Relaxed structures: Fm-3m Al(111) on P4/nmm Ta2Se(001)

5 cells of Al(111) on 3 of Ta2Se(001), with [1-21] along [110]; the film is strained by +1.6% and −2.3% in the plane and +0.6% along its normal. The learned potential PET-MAD placed the film on the substrate, for up to three pairs of terminations. DFT then relaxed up to 6 Å on each side of the interface, with the rest of the substrate held and the rest of the film rigid, and the same atoms of each slab alone.

The interface (Al30Se12Ta24), relaxed in r2SCAN+rVV10:
66
Lattice="3.3664 3.3664 0 -6.7328 3.3664 0 0 0 44.8" pbc="T T F"
Se -3.369 1.685 6.659
Se -0.003 1.685 6.659
Se -3.369 5.052 6.659
Ta -5.053 3.363 7.867
Ta -1.686 3.363 7.867
Ta 1.68 3.363 7.867
Ta -3.365 1.684 9.47
Ta 0.001 1.684 9.47
Ta -3.365 5.05 9.47
Ta -5.05 3.366 10.989
Ta -1.683 3.366 10.989
Ta 1.683 3.366 10.989
Ta -3.366 1.683 12.616
Ta 0 1.683 12.616
Ta -3.366 5.05 12.616
Se -5.05 3.366 13.829
Se -1.683 3.366 13.829
Se 1.683 3.366 13.829
Se -3.366 1.683 16.606
Se 0 1.683 16.606
Se -3.366 5.05 16.606
Ta -5.05 3.366 17.819
Ta -1.683 3.366 17.819
Ta 1.683 3.366 17.819
Ta -3.366 1.683 19.446
Ta 0 1.683 19.446
Ta -3.366 5.05 19.446
Ta -5.048 3.367 20.96
Ta -1.684 3.367 20.96
Ta 1.683 3.367 20.961
Ta -3.365 1.684 22.6
Ta 0 1.684 22.62
Ta -3.365 5.053 22.604
Se -5.041 3.364 23.813
Se -1.687 3.375 23.815
Se 1.681 3.366 23.808
Al 0.068 1.641 26.691
Al -4.644 2.982 26.686
Al -1.952 3.659 26.687
Al 0.725 4.344 26.709
Al -3.956 5.66 26.708
Al -1.499 2.119 29.006
Al 1.195 2.794 29.008
Al -6.215 3.468 29.009
Al -3.524 4.134 29.013
Al -0.832 4.809 29.012
Al -1.038 0.572 31.371
Al -3.058 2.592 31.371
Al -0.365 3.265 31.371
Al -5.078 4.612 31.371
Al -2.385 5.285 31.371
Al 0.084 1.694 33.68
Al -4.629 3.041 33.68
Al -1.936 3.714 33.68
Al 0.757 4.388 33.68
Al -3.956 5.734 33.68
Al -1.467 2.158 35.983
Al 1.226 2.832 35.983
Al -6.18 3.505 35.983
Al -3.487 4.178 35.983
Al -0.794 4.851 35.983
Al -1.013 0.603 38.309
Al -3.032 2.622 38.309
Al -0.339 3.296 38.309
Al -5.052 4.642 38.309
Al -2.359 5.315 38.309

The strained slab of Fm-3m Al(111) alone (Al30), relaxed in r2SCAN+rVV10:
30
Lattice="3.3664 3.3664 0 -6.7328 3.3664 0 0 0 25.6" pbc="T T F"
Al 0.082 1.639 6.955
Al -4.631 2.986 6.955
Al -1.938 3.659 6.955
Al 0.755 4.332 6.955
Al -3.958 5.679 6.955
Al -1.493 2.118 9.268
Al 1.2 2.791 9.268
Al -6.206 3.465 9.268
Al -3.513 4.138 9.268
Al -0.82 4.811 9.268
Al -1.03 0.566 11.644
Al -3.05 2.586 11.644
Al -0.357 3.259 11.644
Al -5.07 4.605 11.644
Al -2.377 5.279 11.644
Al 0.092 1.688 13.954
Al -4.621 3.034 13.954
Al -1.928 3.708 13.954
Al 0.765 4.381 13.954
Al -3.948 5.727 13.954
Al -1.46 2.152 16.256
Al 1.234 2.825 16.256
Al -6.173 3.498 16.256
Al -3.479 4.171 16.256
Al -0.786 4.845 16.256
Al -1.005 0.596 18.582
Al -3.024 2.616 18.582
Al -0.331 3.289 18.582
Al -5.044 4.636 18.582
Al -2.351 5.309 18.582
